Relaxed point defects in AgPd3 (Pm-3m)

Each is one defect in a periodic cell, named by the atoms that it adds and removes. Nearby atoms may have rearranged, and its site needn't be the most stable one. Unless it was free, the lattice is the bulk crystal's, which may come from another functional.

One interstitial B atom (Ag4BPd12, net moment 0.8 μB), relaxed in r2SCAN with the lattice free:
17
Lattice="-3.997 -3.997 -3.9969 -3.997 -3.9969 3.997 -3.997 3.997 3.9969" pbc="T T T"
Pd -5.993 -3.999 -1.991
Pd -4.064 -2 -1.991
Ag -7.991 -3.999 0.007
Pd -5.993 -2 0.007
Ag -7.991 -0.002 0.007
Ag -3.994 -0.002 0.007
Pd -9.99 -3.999 2.006
Pd -5.993 -3.929 2.006
Pd -7.991 -2 2.006
Pd -3.994 -2 2.006
Pd -5.993 -0.072 2.006
B -5.993 1.997 2.006
Pd -3.925 1.997 2.006
Pd -9.99 -2 3.935
Pd -5.993 -2 4.004
Ag -7.991 -0.002 4.004
Pd -5.993 1.997 4.074
